Relaxed structures from a DFT study of interstitial H in amorphous Ga-Zn oxide (Ga:Zn = 2:1)

They can include metastable forms and reference structures, such as a clean host or a free molecule. Learned potentials proposed many of the starting structures, and made any amorphous part.

A periodic cell (Ga48HO96Zn24, charge +1), relaxed in HSE06:
169
Lattice="12.9038 0 0 0 12.9038 0 0 0 12.9038" pbc="T T T"
O 6.673 6.267 0.027
Zn 10.073 8.994 0.05
O 10.902 2.649 0.114
Zn 2.479 4.653 0.09
O 9.013 0.187 0.205
Ga 5.566 2.685 0.158
Ga 9.124 3.224 0.303
O 9.386 5.054 0.277
O 5.788 0.715 0.426
Ga 12.093 10.889 0.353
Ga 4.754 9.303 0.501
O 0.798 3.56 0.569
O 4.297 11.057 0.584
O 3.749 3.079 0.734
O 1.858 0.668 1.054
O 9.101 10.367 1.193
O 11.498 12.505 1.154
O 11.931 6.083 1.289
O 6.407 8.924 1.304
O 11.662 9.377 1.293
Ga 1.896 7.657 1.538
O 2.015 5.852 1.606
Ga 7.01 7.146 1.646
O 8.842 7.267 1.636
O 3.646 8.342 1.646
Ga 9.695 12.046 1.573
Ga 5.222 12.251 1.603
Ga 10.152 6.001 1.813
Zn 0.003 0.748 1.991
O 8.927 2.57 2.038
O 5.945 3.177 1.957
Zn 0.424 4.8 2.072
Ga 7.634 9.997 2.121
O 6.819 11.684 2.369
Ga 4.144 3.397 2.502
Zn 10.629 2.972 2.714
Ga 2.589 0.581 2.756
O 0.97 8.438 2.949
Ga 7.436 2.954 3.018
Ga 12.128 9.062 3.007
O 4.097 12.484 3.046
O 12.268 2.259 3.075
O 5.957 6.883 3.09
O 10.279 4.835 3.211
Ga 4.534 8.012 3.278
O 9.381 12.287 3.357
O 1.026 12.834 3.435
O 3.092 2.223 3.487
O 4.116 4.714 3.686
O 11.001 7.773 3.737
O 8.048 9.322 3.812
Ga 7.633 12.596 3.81
O 7.085 1.407 3.991
O 7.587 4.481 3.975
O 0.619 4.673 4.02
O 5.064 9.649 3.992
O 11.954 10.62 4.045
Zn 5.834 5.303 4.342
O 3.201 7.36 4.336
Zn 2.446 5.475 4.407
Zn 3.801 11.116 4.511
Ga 0.103 2.978 4.605
Ga 9.453 8.267 4.62
O 1.94 10.466 4.636
Zn 12.21 6.351 4.734
Ga 0.506 11.62 4.66
Ga 9.259 5.078 4.798
Ga 1.81 8.593 4.798
Zn 10.277 11.216 4.833
Ga 6.622 9.822 4.942
O 8.534 6.777 5.065
O 7.098 11.572 5.261
Ga 2.986 2.474 5.378
O 1.291 1.858 5.501
O 0.799 7.203 5.471
Zn 6.133 1.807 5.6
O 10.914 5.495 5.782
O 4.253 1.37 5.985
O 9.843 9.492 5.965
O 12.014 2.773 6.146
O 2.915 4.189 6.118
O 5.273 6.168 6.116
O 9.192 3.678 6.168
O 9.514 12.342 6.198
O 6.216 3.574 6.255
Zn 7.077 6.887 6.308
O 12.849 12.36 6.284
O 6.573 8.771 6.425
O 4.319 11.392 6.432
Zn 3.761 7.249 6.498
O 2.758 8.869 6.517
Ga 10.915 4.035 6.879
Ga 0.198 1.259 6.969
Ga 7.794 12.218 6.97
O 6.559 0.64 7.115
Zn 4.819 4.51 7.098
Ga 4.772 0.104 7.227
Ga 7.71 3.873 7.21
O 12.599 9.117 7.269
Zn 0.826 7.529 7.451
Ga 10.835 9.416 7.497
Ga 3.324 10.254 7.512
Zn 0.33 10.9 7.634
O 7.636 5.665 7.711
Ga 10.445 12.648 7.725
Ga 2.324 4.786 7.84
O 2.486 6.553 7.78
O 11.469 1.184 8.092
Ga 6.336 9.327 8.126
O 7.126 10.97 8.244
O 1.323 1.197 8.436
O 2.025 11.114 8.423
O 11.209 11.109 8.367
O 0.801 4.153 8.529
O 8.811 0.024 8.592
O 3.835 4.088 8.72
O 10.907 4.345 8.699
O 4.585 9.397 8.7
O 7.831 3.105 8.849
O 4.323 0.116 8.952
O 12.65 6.803 9.053
O 10.246 8.569 9.079
O 7.315 8.164 9.213
Ga 7.21 6.241 9.358
Zn 2.402 12.752 9.367
Ga 8.256 1.484 9.512
Ga 12.446 5.039 9.527
Zn 1.421 2.628 9.67
Zn 9.34 4.052 9.803
Ga 11.413 1.603 9.867
Ga 11.825 8.101 10.001
Ga 7.177 11.585 10.011
O 5.642 5.865 10.112
Ga 8.767 8.788 10.184
O 0.029 9.556 10.27
Zn 11.685 11.154 10.319
O 9.716 2.167 10.458
O 8.555 5.66 10.487
Ga 4.486 9.745 10.533
O 8.698 10.626 10.525
Zn 4.659 1.005 10.576
O 12.542 2.814 10.583
Ga 4.075 4.113 10.556
O 7.155 0.45 10.654
O 11.707 0.108 10.861
O 5.809 10.888 10.912
O 2.444 3.294 11.12
O 5.183 2.738 11.23
O 2.869 10.137 11.215
H 9.371 10.848 11.234
O 2.896 0.383 11.281
O 12.46 5.239 11.433
Ga 1.254 9.431 11.629
Ga 5.231 6.569 11.736
O 11.249 7.724 11.703
O 4.85 8.37 11.811
O 3.84 5.425 11.88
O 8.643 8.112 11.859
O 10.791 10.653 11.964
Ga 8.437 6.316 12.199
Ga 12.371 3.555 12.253
Zn 10.784 0.719 12.402
Ga 7.444 0.781 12.477
Zn 2.39 1.911 12.545
O 7.534 2.64 12.518
Zn 2.639 11.825 12.524
Ga 12.481 6.743 12.566
O 1.118 7.861 12.7
O 0.918 10.857 12.78

A periodic cell (Ga48HO96Zn24, charge +1), relaxed in r2SCAN:
169
Lattice="12.9038 0 0 0 12.9038 0 0 0 12.9038" pbc="T T T"
O 6.68 6.362 0.009
Zn 2.479 4.654 0.088
O 9.014 0.298 0.226
Ga 5.57 2.725 0.157
O 10.911 2.712 0.196
Zn 9.931 9.15 0.211
Ga 12.147 10.834 0.342
O 5.794 0.756 0.376
Ga 9.112 3.302 0.352
O 9.405 5.124 0.37
Ga 4.744 9.365 0.468
O 0.827 3.565 0.642
O 4.291 11.116 0.56
O 3.753 3.089 0.746
O 1.824 0.653 1.014
O 8.939 10.505 1.128
O 11.5 12.486 1.109
O 11.962 6.168 1.211
O 6.388 8.979 1.275
O 11.548 9.437 1.409
O 1.985 5.911 1.532
Ga 1.903 7.715 1.461
Ga 9.686 12.109 1.548
O 8.823 7.398 1.611
O 3.663 8.362 1.601
Ga 5.217 12.313 1.579
Ga 6.996 7.215 1.654
Ga 10.239 6.25 1.945
Zn 12.864 0.705 2.012
O 5.942 3.192 1.991
O 8.953 2.621 2.079
Zn 0.454 4.862 2.088
Ga 7.548 10.076 2.154
O 6.769 11.753 2.424
Ga 4.13 3.394 2.53
Zn 10.699 3.078 2.636
Ga 2.542 0.527 2.714
O 1.045 8.642 2.809
Ga 7.448 2.968 3.048
O 4.071 12.472 3.024
O 12.291 2.265 3.067
O 5.934 6.914 3.089
Ga 12.145 9.024 3.073
O 10.363 4.921 3.23
Ga 4.5 8.049 3.256
O 9.387 12.297 3.336
O 0.996 12.749 3.426
O 3.092 2.161 3.463
O 10.864 7.681 3.513
O 4.086 4.763 3.676
O 7.985 9.343 3.805
Ga 7.654 12.62 3.853
O 7.117 1.432 4.036
O 7.606 4.515 3.985
O 5.043 9.675 3.998
O 0.646 4.704 4.057
O 11.994 10.568 4.133
Zn 5.84 5.303 4.305
O 3.126 7.447 4.316
Ga 9.398 8.259 4.525
Zn 3.834 11.199 4.542
Ga 0.156 2.95 4.589
Zn 2.509 5.329 4.67
Zn 12.236 6.247 4.662
Ga 1.755 8.712 4.676
Zn 10.29 11.208 4.747
Ga 9.292 5.096 4.807
Ga 0.455 11.672 4.806
O 1.972 10.567 4.861
Ga 6.583 9.863 4.992
O 8.518 6.778 5.059
O 0.277 7.783 5.204
O 7.118 11.599 5.308
Ga 3.061 2.124 5.362
O 1.293 1.737 5.452
Zn 6.146 1.736 5.657
O 10.938 5.564 5.83
O 4.335 0.964 5.85
O 9.844 9.482 5.854
O 5.241 6.142 6.09
O 9.572 12.343 6.107
O 12.128 2.876 6.176
O 6.228 3.525 6.246
O 9.244 3.694 6.165
O 3.137 3.76 6.154
Zn 7.053 6.874 6.292
Zn 3.725 7.223 6.315
O 12.547 12.524 6.28
O 6.578 8.752 6.439
O 4.442 11.162 6.47
O 2.089 6.037 6.619
O 2.559 8.665 6.701
Ga 10.958 4.077 6.906
Ga 0.242 1.321 7.01
Ga 7.938 12.234 7.027
Zn 4.85 4.468 7.105
Zn 0.763 7.442 7.114
O 6.65 0.633 7.194
Ga 7.735 3.852 7.187
Ga 4.93 12.787 7.261
Ga 10.715 9.438 7.436
Ga 3.263 10.144 7.487
Ga 10.766 12.646 7.454
Ga 2.254 4.532 7.64
O 12.453 8.916 7.647
O 7.597 5.649 7.697
O 11.544 1.259 8.121
Ga 6.325 9.329 8.139
O 7.067 11.007 8.222
O 2.03 11.187 8.296
O 1.482 1.215 8.38
Zn 0.283 10.578 8.445
O 11.164 11.071 8.371
O 9.035 0.019 8.513
O 0.816 3.979 8.543
O 3.779 4.35 8.714
O 10.944 4.364 8.739
O 4.561 9.349 8.709
O 7.871 3.077 8.816
O 0.062 6.673 8.893
O 4.409 0.041 8.968
O 10.214 8.474 8.98
O 7.282 8.151 9.268
Zn 2.483 12.739 9.343
Ga 8.335 1.429 9.416
Ga 7.194 6.227 9.357
Ga 12.534 5.013 9.489
Ga 12.051 8.135 9.507
Zn 1.461 2.521 9.753
Zn 9.345 4.035 9.818
Ga 11.371 1.538 9.905
Ga 7.214 11.524 10.039
O 5.625 5.852 10.13
Ga 8.8 8.818 10.137
O 0.235 9.487 10.125
O 8.74 10.606 10.424
Zn 10.597 11.274 10.359
O 9.706 2.196 10.477
Ga 4.075 4.181 10.548
O 8.515 5.613 10.503
Ga 4.485 9.801 10.515
O 7.208 0.443 10.597
Zn 4.727 1.016 10.557
O 12.634 2.542 10.736
O 11.434 0.006 10.882
O 5.827 10.894 10.965
O 2.454 3.341 11.143
O 5.18 2.776 11.207
O 11.5 7.506 11.243
O 2.869 10.254 11.152
O 2.926 0.431 11.252
O 12.592 5.125 11.392
H 10.533 7.603 11.433
Ga 1.274 9.479 11.59
Ga 5.213 6.617 11.733
O 9.044 7.977 11.781
O 4.805 8.407 11.789
O 3.839 5.461 11.914
O 11.009 10.313 11.945
Ga 8.432 6.267 12.221
Ga 12.434 3.487 12.289
Ga 7.463 0.843 12.412
Zn 10.793 0.825 12.455
Zn 2.419 1.926 12.547
O 7.528 2.714 12.527
Ga 12.594 6.673 12.461
Zn 2.63 11.877 12.512
O 1.123 7.881 12.62
O 1.001 10.805 12.869

A periodic cell (Ga48HO96Zn24, charge +1), relaxed in HSE06:
169
Lattice="12.9038 0 0 0 12.9038 0 0 0 12.9038" pbc="T T T"
O 6.686 6.372 0
Zn 2.486 4.65 0.082
O 9.006 0.301 0.241
Ga 5.566 2.713 0.164
O 10.897 2.72 0.183
Zn 9.931 9.177 0.191
Ga 12.149 10.851 0.33
O 5.798 0.75 0.384
Ga 9.104 3.299 0.359
O 9.391 5.119 0.364
Ga 4.745 9.363 0.469
O 0.813 3.574 0.631
O 4.306 11.114 0.554
O 3.753 3.086 0.752
O 1.813 0.661 1.036
O 8.932 10.509 1.131
O 11.496 12.491 1.107
O 11.946 6.164 1.196
O 6.386 8.983 1.281
O 11.546 9.466 1.401
O 1.983 5.919 1.513
Ga 1.899 7.718 1.458
Ga 9.687 12.107 1.549
Ga 6.996 7.221 1.642
O 8.818 7.381 1.609
O 3.651 8.382 1.604
Ga 5.219 12.307 1.583
Ga 10.223 6.226 1.92
Zn 12.864 0.704 2.031
O 5.934 3.177 1.997
O 8.94 2.628 2.083
Zn 0.462 4.87 2.079
Ga 7.548 10.077 2.159
O 6.767 11.748 2.43
Ga 4.127 3.383 2.534
Ga 2.542 0.52 2.721
Zn 10.679 3.071 2.661
O 1.025 8.618 2.811
O 4.063 12.457 3.015
O 12.272 2.264 3.084
Ga 7.437 2.962 3.055
O 5.917 6.915 3.059
Ga 12.135 9.039 3.055
O 10.336 4.922 3.219
Ga 4.498 8.059 3.25
O 9.381 12.289 3.332
O 1 12.753 3.443
O 3.107 2.145 3.47
O 10.874 7.697 3.518
O 4.072 4.752 3.672
O 7.993 9.34 3.802
Ga 7.654 12.615 3.856
O 7.122 1.424 4.038
O 7.59 4.505 3.994
O 5.056 9.668 4.007
O 0.639 4.703 4.053
O 11.996 10.569 4.131
Zn 5.825 5.318 4.282
O 3.132 7.462 4.314
Ga 9.407 8.255 4.526
Zn 3.832 11.181 4.544
Ga 0.144 2.958 4.595
Zn 2.503 5.321 4.682
Zn 12.228 6.267 4.665
Ga 1.75 8.705 4.671
Zn 10.289 11.207 4.749
Ga 9.279 5.099 4.8
O 1.966 10.553 4.85
Ga 0.456 11.665 4.806
Ga 6.598 9.855 4.992
O 8.515 6.78 5.052
O 0.303 7.765 5.231
O 7.132 11.587 5.306
Ga 3.055 2.127 5.366
O 1.288 1.759 5.456
Zn 6.147 1.728 5.66
O 10.929 5.558 5.811
O 4.328 0.974 5.857
O 9.856 9.472 5.855
O 5.254 6.144 6.075
O 9.574 12.339 6.113
O 12.123 2.881 6.182
O 9.239 3.706 6.164
O 3.134 3.756 6.163
O 6.233 3.504 6.271
Zn 7.063 6.876 6.304
Zn 3.734 7.227 6.305
O 12.553 12.525 6.276
O 6.584 8.756 6.444
O 4.429 11.173 6.479
O 2.119 6.037 6.631
O 2.574 8.671 6.714
Ga 10.952 4.085 6.895
Ga 0.237 1.32 7.004
Ga 7.94 12.229 7.029
Zn 4.853 4.472 7.09
Zn 0.798 7.458 7.132
O 6.645 0.612 7.184
Ga 7.737 3.85 7.191
Ga 4.922 12.796 7.259
Ga 10.722 9.438 7.436
Ga 3.271 10.145 7.501
Ga 10.764 12.647 7.454
Ga 2.272 4.537 7.653
O 7.595 5.643 7.704
O 12.453 8.918 7.654
O 11.547 1.25 8.122
Ga 6.336 9.334 8.142
O 7.086 11.002 8.228
O 2.036 11.176 8.316
O 1.467 1.229 8.379
O 11.163 11.072 8.362
O 9.035 0.025 8.507
Zn 0.286 10.57 8.457
O 0.83 4.005 8.555
O 3.793 4.352 8.72
O 10.952 4.385 8.724
O 4.576 9.351 8.712
O 7.889 3.066 8.81
O 0.072 6.687 8.901
O 4.398 0.076 8.957
O 10.22 8.481 8.98
O 7.297 8.151 9.259
Zn 2.478 12.757 9.32
Ga 8.35 1.428 9.425
Ga 7.202 6.23 9.358
Ga 12.536 5.032 9.481
Ga 12.052 8.14 9.506
Zn 1.443 2.537 9.756
Zn 9.354 4.041 9.8
Ga 11.375 1.536 9.902
Ga 7.221 11.521 10.042
O 5.635 5.869 10.126
Ga 8.807 8.815 10.134
O 0.236 9.48 10.133
Zn 10.589 11.279 10.349
O 8.738 10.597 10.428
O 9.718 2.204 10.467
O 8.517 5.614 10.502
Ga 4.493 9.785 10.518
O 7.239 0.433 10.606
Zn 4.698 1.022 10.563
Ga 4.074 4.172 10.551
O 12.63 2.53 10.748
O 11.415 0.013 10.881
O 5.824 10.893 10.945
O 2.463 3.332 11.146
O 5.179 2.773 11.217
O 11.5 7.505 11.24
O 2.88 10.216 11.17
O 2.912 0.425 11.256
O 12.582 5.125 11.383
H 10.536 7.596 11.427
Ga 1.274 9.47 11.592
Ga 5.218 6.613 11.726
O 9.055 7.971 11.774
O 4.823 8.403 11.796
O 3.85 5.457 11.904
O 11.016 10.327 11.936
Ga 8.432 6.269 12.215
Ga 12.421 3.492 12.284
Ga 7.461 0.842 12.417
Zn 10.777 0.828 12.456
O 7.523 2.707 12.539
Ga 12.59 6.67 12.453
Zn 2.64 11.856 12.497
Zn 2.41 1.918 12.557
O 1.113 7.88 12.622
O 0.997 10.806 12.855

A periodic cell (Ga48HO96Zn24, charge -1), relaxed in r2SCAN:
169
Lattice="12.9038 0 0 0 12.9038 0 0 0 12.9038" pbc="T T T"
Zn 2.554 4.699 0.067
O 6.606 6.339 0.091
O 1.026 10.68 0.052
O 10.928 2.739 0.196
Ga 9.104 3.287 0.224
O 9.341 5.129 0.241
O 9.027 0.286 0.265
Ga 12.164 10.852 0.334
O 5.857 0.59 0.524
Ga 4.756 9.273 0.531
O 0.844 3.736 0.569
O 4.289 11.029 0.629
O 3.718 3.185 0.693
O 1.892 0.67 1.059
O 9.072 10.399 1.104
O 11.543 12.498 1.115
O 11.899 6.1 1.292
O 6.385 8.934 1.404
O 11.61 9.406 1.351
Ga 9.718 12.047 1.533
Ga 1.884 7.688 1.611
Ga 6.968 7.147 1.713
O 3.639 8.348 1.697
Ga 5.256 12.196 1.661
O 5.97 3.207 1.833
Ga 10.11 6.044 1.816
O 8.799 7.308 1.76
O 2.061 5.879 1.858
Zn 0.023 0.718 2.011
O 8.94 2.634 1.967
Zn 0.364 4.843 2.077
Ga 7.683 9.977 2.134
Ga 4.198 3.342 2.454
O 6.819 11.61 2.481
Zn 10.68 3.014 2.574
Ga 2.587 0.541 2.778
Ga 7.433 2.972 2.928
O 12.309 2.293 3.028
O 0.981 8.533 2.994
Ga 12.117 9.091 3.05
O 4.09 12.443 3.087
O 10.306 4.852 3.199
O 5.927 6.895 3.177
Ga 4.533 8.067 3.343
O 9.418 12.287 3.321
O 3.122 2.197 3.457
O 1.012 12.797 3.469
O 4.159 4.64 3.686
O 10.988 7.771 3.745
O 8.083 9.362 3.847
Ga 7.678 12.615 3.814
O 7.11 1.433 3.932
O 7.601 4.501 3.898
Zn 2.474 5.57 3.942
O 0.604 4.737 4.016
O 5.044 9.701 4.044
O 11.951 10.623 4.123
Zn 5.85 5.275 4.377
O 3.16 7.404 4.362
Ga 0.134 3.017 4.572
Ga 9.439 8.252 4.639
Zn 3.769 11.159 4.571
Zn 12.2 6.343 4.725
Ga 9.244 5.076 4.774
O 1.893 10.559 4.818
Zn 10.236 11.178 4.798
Ga 0.423 11.698 4.817
Ga 1.772 8.671 4.883
Ga 6.632 9.913 4.949
O 8.502 6.768 5.085
O 7.162 11.64 5.306
Ga 3.041 2.445 5.364
O 1.313 1.873 5.454
O 0.685 7.327 5.484
Zn 6.166 1.807 5.553
O 10.879 5.535 5.79
O 4.303 1.281 5.905
O 9.824 9.488 5.984
O 12.062 2.891 6.134
O 6.227 3.608 6.146
O 5.246 6.175 6.108
O 9.591 12.387 6.127
O 9.159 3.706 6.183
O 2.977 4.092 6.185
Zn 7.038 6.915 6.32
O 12.54 12.613 6.265
O 6.581 8.809 6.397
Zn 3.69 7.179 6.499
O 4.384 11.361 6.453
O 2.751 8.84 6.592
Ga 10.884 4.068 6.885
Ga 0.23 1.409 6.984
Zn 4.809 4.486 7.04
Ga 7.939 12.33 7.026
O 6.638 0.721 7.113
Ga 4.868 0.09 7.232
Ga 7.657 3.896 7.219
Zn 0.77 7.445 7.45
O 12.585 9.079 7.384
Ga 10.825 9.446 7.509
Ga 3.318 10.277 7.525
Ga 10.809 12.675 7.46
O 7.515 5.679 7.757
O 2.42 6.447 7.757
Ga 2.357 4.667 7.879
O 11.533 1.324 8.115
Ga 6.342 9.422 8.078
O 7.075 11.1 8.212
O 1.441 1.328 8.377
O 11.195 11.119 8.42
O 2.028 11.187 8.407
O 9.037 0.115 8.513
O 0.801 4.109 8.605
Zn 0.333 10.454 8.555
O 3.934 3.963 8.707
O 10.86 4.322 8.723
O 4.611 9.47 8.721
O 7.755 3.092 8.842
O 4.314 0.162 8.913
O 12.562 6.772 9.002
O 7.348 8.262 9.125
O 10.247 8.585 9.099
Zn 2.416 12.841 9.308
Ga 6.972 6.382 9.353
Ga 8.328 1.485 9.485
Ga 12.411 5.044 9.5
Zn 1.437 2.616 9.77
Zn 9.2 4.165 9.778
Ga 11.32 1.669 9.884
O 5.306 6.485 9.938
Ga 11.809 8.097 10.007
Ga 7.211 11.563 10.029
Ga 8.749 8.839 10.186
O 0.256 9.324 10.208
Zn 10.516 11.393 10.321
Ga 4.274 3.523 10.45
O 9.68 2.354 10.487
O 8.295 5.692 10.475
O 8.691 10.638 10.468
Ga 4.521 9.688 10.569
O 7.339 0.407 10.666
O 12.623 2.623 10.722
O 11.36 0.127 10.845
Zn 4.773 0.167 10.802
O 5.612 11.183 10.848
O 2.532 3.368 11.169
O 2.894 10.077 11.241
O 2.781 0.226 11.28
O 5.008 2.02 11.297
O 12.427 5.201 11.396
O 5.312 4.477 11.667
O 11.224 7.669 11.69
Ga 1.306 9.337 11.684
Ga 5.075 6.375 11.75
O 4.968 8.394 11.849
O 8.623 8.137 11.865
O 11.035 10.468 11.896
Ga 8.305 6.359 12.186
Ga 12.418 3.552 12.275
O 7.533 2.672 12.423
H 3.485 6.098 12.369
Ga 7.41 0.799 12.51
Zn 10.789 0.827 12.483
Zn 2.651 1.81 12.495
Ga 12.453 6.703 12.553
Zn 2.616 11.747 12.603
Ga 5.615 3.02 12.823
O 1.121 7.761 12.763
Zn 10.077 9.05 12.878

A periodic cell (Ga48HO96Zn24, charge -1), relaxed in HSE06:
169
Lattice="12.9038 0 0 0 12.9038 0 0 0 12.9038" pbc="T T T"
O 1.02 10.678 0.032
Zn 2.557 4.677 0.054
O 6.611 6.351 0.081
O 10.914 2.741 0.184
Ga 9.099 3.283 0.24
O 9.326 5.122 0.239
O 9.02 0.29 0.275
Ga 12.166 10.862 0.336
O 5.865 0.579 0.524
Ga 4.762 9.272 0.527
O 0.823 3.758 0.557
O 4.302 11.025 0.618
O 3.717 3.173 0.703
O 1.872 0.691 1.078
O 9.063 10.406 1.109
O 11.539 12.501 1.117
O 11.879 6.102 1.278
O 6.388 8.941 1.404
O 11.608 9.434 1.365
Ga 9.717 12.048 1.531
Ga 1.882 7.704 1.604
Ga 6.967 7.156 1.7
O 3.634 8.366 1.692
Ga 5.256 12.192 1.657
O 5.963 3.188 1.842
O 2.053 5.899 1.849
Ga 10.094 6.031 1.8
O 8.793 7.296 1.759
Zn 0.016 0.722 2.03
O 8.931 2.64 1.979
Zn 0.358 4.863 2.067
Ga 7.68 9.984 2.14
Ga 4.195 3.324 2.459
O 6.812 11.609 2.489
Zn 10.661 3.012 2.611
Ga 2.583 0.539 2.779
Ga 7.424 2.967 2.939
O 0.978 8.539 2.988
O 12.289 2.292 3.053
O 5.911 6.897 3.147
Ga 12.12 9.106 3.055
O 4.077 12.429 3.069
O 10.283 4.857 3.193
Ga 4.531 8.076 3.331
O 9.409 12.282 3.316
O 3.138 2.18 3.471
O 1.015 12.803 3.482
O 4.146 4.632 3.675
O 10.994 7.794 3.757
O 8.083 9.358 3.846
Ga 7.675 12.61 3.817
O 7.114 1.426 3.939
O 7.587 4.492 3.911
Zn 2.473 5.586 3.894
O 0.602 4.737 4.005
O 5.053 9.694 4.051
O 11.956 10.632 4.13
O 3.16 7.413 4.348
Zn 5.833 5.288 4.353
Ga 0.132 3.028 4.579
Ga 9.441 8.255 4.643
Zn 3.772 11.152 4.57
Zn 12.198 6.363 4.728
Ga 9.235 5.084 4.771
O 1.891 10.558 4.818
Zn 10.237 11.186 4.798
Ga 0.427 11.701 4.821
Ga 1.778 8.674 4.882
Ga 6.639 9.907 4.952
O 8.503 6.774 5.086
O 7.176 11.629 5.306
Ga 3.04 2.432 5.373
O 1.308 1.888 5.461
O 0.687 7.342 5.483
Zn 6.168 1.796 5.563
O 10.879 5.534 5.774
O 4.303 1.268 5.904
O 9.834 9.487 5.984
O 12.07 2.904 6.144
O 5.253 6.168 6.092
O 9.593 12.388 6.133
O 6.233 3.585 6.168
O 9.162 3.722 6.182
O 2.991 4.063 6.215
Zn 7.04 6.915 6.327
O 12.546 12.616 6.268
O 6.588 8.812 6.404
Zn 3.688 7.168 6.483
O 4.381 11.36 6.456
O 2.769 8.842 6.58
Ga 10.884 4.079 6.877
Ga 0.227 1.41 6.985
Zn 4.814 4.477 7.035
Ga 7.943 12.321 7.029
O 6.636 0.697 7.11
Ga 4.867 0.084 7.228
Ga 7.663 3.896 7.219
Zn 0.775 7.443 7.447
O 12.581 9.075 7.396
Ga 10.828 9.45 7.509
Ga 3.327 10.268 7.526
Ga 10.809 12.676 7.461
O 2.426 6.441 7.746
O 7.505 5.674 7.761
Ga 2.375 4.667 7.896
O 11.529 1.321 8.114
Ga 6.352 9.421 8.082
O 7.09 11.091 8.219
O 1.42 1.327 8.389
O 11.195 11.121 8.413
O 2.041 11.172 8.413
O 9.036 0.113 8.51
O 0.821 4.128 8.631
Zn 0.339 10.448 8.557
O 3.946 3.98 8.729
O 10.867 4.342 8.71
O 4.623 9.47 8.722
O 7.774 3.082 8.83
O 4.308 0.18 8.901
O 12.563 6.775 9
O 7.356 8.258 9.126
O 10.249 8.591 9.095
Zn 2.418 12.841 9.292
Ga 6.982 6.381 9.357
Ga 8.335 1.48 9.485
Ga 12.411 5.053 9.497
Zn 1.421 2.623 9.78
Zn 9.208 4.16 9.766
Ga 11.321 1.661 9.882
O 5.323 6.479 9.95
Ga 11.811 8.1 9.996
Ga 7.218 11.56 10.032
Ga 8.754 8.836 10.184
O 0.254 9.322 10.207
Zn 10.519 11.39 10.32
O 9.685 2.351 10.473
Ga 4.276 3.521 10.463
O 8.298 5.684 10.473
O 8.691 10.63 10.469
Ga 4.527 9.686 10.568
O 7.351 0.402 10.668
O 12.611 2.62 10.729
O 11.351 0.129 10.845
Zn 4.773 0.177 10.785
O 5.613 11.183 10.829
O 2.54 3.351 11.179
O 2.898 10.047 11.244
O 2.791 0.216 11.282
O 5.025 2.025 11.299
O 12.411 5.204 11.39
O 5.29 4.478 11.694
O 11.24 7.682 11.68
Ga 1.299 9.328 11.68
Ga 5.077 6.378 11.753
O 4.979 8.401 11.848
O 8.642 8.124 11.856
O 11.039 10.478 11.902
Ga 8.303 6.355 12.178
Ga 12.399 3.559 12.271
O 7.532 2.669 12.438
H 3.482 6.125 12.37
Ga 7.409 0.8 12.509
Zn 10.778 0.825 12.483
Zn 2.649 1.792 12.504
Ga 12.446 6.702 12.546
Zn 2.629 11.712 12.574
Ga 5.613 3.016 12.831
O 1.112 7.761 12.761
Zn 10.077 9.066 12.875
